Relaxed point defects in CuNbO3 (C2)

Each is one defect in a periodic cell, named by the atoms that it adds and removes. Nearby atoms may have rearranged, and its site needn't be the most stable one. Unless it was free, the lattice is the bulk crystal's, which may come from another functional.

One O vacancy (Cu16Nb16O47), relaxed in r2SCAN:
79
Lattice="-0.1118 -8.5097 -6.914 0.1118 -8.5097 6.914 -9.187 0 20.4987" pbc="T T T"
Nb -0.081 -10.223 -3.462
O -1.336 -8.49 -3.086
Cu -2.163 -8.45 -1.453
Cu -0.051 -15.577 -0.049
Cu -0.007 -12.879 0.019
Cu -0.1 -4.306 0.009
O -2.932 -8.484 0.195
O -0.849 -15.608 1.624
O -0.88 -9.874 1.749
O -0.834 -7.086 1.665
O -0.872 -1.358 1.71
Nb -2.279 -8.59 1.974
O -3.504 -9.88 2.685
O -3.463 -7.17 2.777
O -1.204 -8.488 3.874
O -1.202 -11.444 4.13
O -1.196 -14.2 4.194
O -1.167 -5.653 4.179
O -1.21 -2.885 4.151
Nb -2.41 -12.884 4.862
Nb -2.362 -4.369 4.898
O -3.8 -5.604 5.148
O -3.832 -11.35 5.176
Cu -2.114 -8.486 5.491
O -1.79 -12.812 6.65
O -1.696 -4.251 6.667
Cu -4.666 -11.296 6.832
Cu -5.081 -8.634 6.842
O -3.108 -8.593 7.036
Cu -2.547 -12.755 8.29
Cu -2.522 -4.141 8.273
O -5.422 -11.411 8.507
O -5.498 -5.545 8.508
Nb -2.181 -8.597 8.691
O -3.325 -7.157 9.511
O -3.338 -9.882 9.55
O -3.335 -12.768 9.935
O -3.358 -4.197 9.894
Nb -4.588 -6.008 10.205
Nb -4.636 -14.555 10.402
Nb -4.563 -11.059 10.353
Nb -4.672 -2.505 10.411
O -5.874 -4.177 10.646
O -5.845 -12.721 10.697
O -5.828 -9.839 10.933
O -5.893 -7.13 10.882
Nb -7.081 -8.531 11.693
O -3.727 -5.638 11.939
O -3.71 -11.334 12.095
Cu -6.722 -12.681 12.295
Cu -6.698 -4.241 12.274
O -6.319 -8.511 13.422
Cu -4.513 -8.545 13.727
Cu -4.508 -11.256 13.771
O -7.602 -12.735 13.874
O -7.503 -4.371 13.889
Cu -7.138 -8.45 15.048
O -5.359 -11.265 15.423
Nb -6.727 -12.716 15.547
O -5.419 -5.712 15.575
Nb -6.704 -4.307 15.599
O -7.983 -14.052 16.35
O -7.949 -2.892 16.326
O -7.964 -11.346 16.361
O -8.014 -5.577 16.405
O -8.009 -8.455 16.653
Nb -9.228 -6.846 16.951
O -5.737 -9.788 18.06
O -5.777 -7.166 18.118
O -8.316 -1.355 18.715
O -8.374 -15.61 18.809
O -8.323 -9.847 18.806
Nb -7.018 -8.52 18.924
O -8.377 -7.11 18.872
Cu -9.145 -7.059 20.534
Cu -6.978 -8.476 21.667
O -7.858 -8.451 23.458
Nb -9.13 -10.279 23.932
Nb -9.054 -6.813 23.864
